Relaxed point defects in CsCuAu2S2 (P-31m)

Each is one defect in a periodic cell, named by the atoms that it adds and removes. Nearby atoms may have rearranged, and its site needn't be the most stable one. Unless it was free, the lattice is the bulk crystal's, which may come from another functional.

One interstitial H atom (Au18Cs9Cu9HS18, charge +1), loosely relaxed in r2SCAN+rVV10:
55
Lattice="5.0522 -8.7507 5.5447 -10.1044 0 5.5447 -5.0522 -8.7507 -5.5447" pbc="T T T"
Cs -5.189 -8.761 -2.696
S -8.651 -8.759 -1.633
S -3.314 -5.691 -1.555
S -3.325 -11.817 -1.543
Au -7.862 -10.298 -0.056
Cu -10.202 -8.748 -0.142
Au -7.849 -7.213 -0.068
Au -5.096 -5.672 -0.054
Cu -2.524 -13.135 -0.015
Au -5.105 -11.84 -0.039
Au -2.375 -10.319 -0.027
Au -2.37 -7.184 -0.033
Cu -2.522 -4.365 -0.026
Au -2.675 -1.559 -0.015
Au -12.348 -10.292 0.102
Au -12.349 -7.216 0.107
S -1.73 -14.451 1.515
S -6.876 -11.739 1.483
S -1.56 -8.75 1.493
S -6.867 -5.769 1.466
S -1.737 -3.055 1.512
S -11.618 -8.755 1.742
H -10.232 -8.761 1.733
Cs -5.049 -14.524 2.668
Cs -5.059 -2.99 2.658
Cs -10.096 -11.877 2.849
Cs -0.014 -11.633 2.765
Cs -5.05 -8.752 2.75
Cs -0.017 -5.871 2.765
Cs -10.083 -5.643 2.844
S -8.643 -8.761 3.919
S -3.301 -11.784 3.999
S 1.541 -8.751 4.02
S -3.305 -5.715 4
S -8.259 -14.583 4.086
S -8.264 -2.923 4.084
Cu -2.554 -13.138 5.515
Au -5.071 -11.829 5.51
Au -7.796 -10.304 5.454
Au -2.368 -10.298 5.535
Cu -10.139 -8.755 5.501
Au -7.799 -7.213 5.451
Au -2.369 -7.195 5.539
Au 2.378 -7.192 5.532
Au -5.081 -5.677 5.503
Cu -7.563 -4.364 5.548
Cu -2.572 -4.36 5.525
Au -10.032 -14.475 5.603
Cu -7.555 -13.146 5.552
Cu 0.003 -8.751 5.551
Au -10.038 -3.031 5.601
S -6.843 -11.73 7.025
S -6.853 -5.78 7.018
S -1.544 -8.748 7.07
Cs -5.079 -8.748 8.247

One interstitial H atom (Au18Cs9Cu9HS18, charge -1), loosely relaxed in r2SCAN+rVV10:
55
Lattice="5.0522 -8.7507 5.5447 -10.1044 0 5.5447 -5.0522 -8.7507 -5.5447" pbc="T T T"
Cs -5.034 -8.75 -2.745
S -3.293 -11.845 -1.571
S -8.599 -8.679 -1.585
S -3.32 -5.698 -1.531
Cu -7.52 -13 -0.13
Au -7.757 -10.223 -0.052
Cu -2.576 -13.161 -0.002
Au -5.058 -11.844 -0.047
Au -2.441 -10.344 0.02
Cu -10.131 -8.741 -0.045
Au -2.454 -7.2 0.04
Au -7.793 -7.116 -0.049
Au -5.089 -5.594 -0.019
Cu -2.512 -4.376 -0.015
Au -2.667 -1.572 0.002
Au -0.049 -14.369 0.058
Cu -0.16 -8.803 0.087
S -6.82 -11.709 1.477
S -11.664 -8.78 1.488
S -6.857 -5.633 1.494
S -1.688 -3.058 1.505
S -1.824 -14.463 1.57
S -1.725 -8.772 1.602
Cs 0.154 -5.932 2.59
Cs -5.197 -8.681 2.656
Cs -5.052 -2.829 2.671
Cs -5.15 -14.511 2.762
Cs -10.096 -11.664 2.77
Cs -0.07 -11.639 2.777
Cs -10.098 -5.909 2.827
S -3.155 -5.575 3.851
S -8.327 -3.067 3.931
S -3.409 -11.737 4.01
S 1.531 -8.777 4.036
S -8.386 -14.398 4.085
S -8.777 -8.772 4.112
Au -2.325 -7.084 5.429
Au -4.931 -5.382 5.387
Cu -7.51 -4.388 5.418
Cu -2.596 -13.052 5.523
Au -2.45 -10.239 5.518
H -5.476 -9.162 5.533
Cu -0.053 -8.733 5.511
Au -10.058 -3.139 5.5
Au -7.397 -1.588 5.495
Au -7.428 -15.917 5.566
Cu -7.65 -13.046 5.619
Au -5.125 -11.865 5.608
Au 2.307 -7.213 5.587
Au -7.893 -10.267 5.662
Au -6.208 -7.831 5.968
S -6.719 -5.68 6.913
S -1.616 -8.657 7.011
S -6.855 -11.78 7.179
Cs -4.94 -8.842 8.758
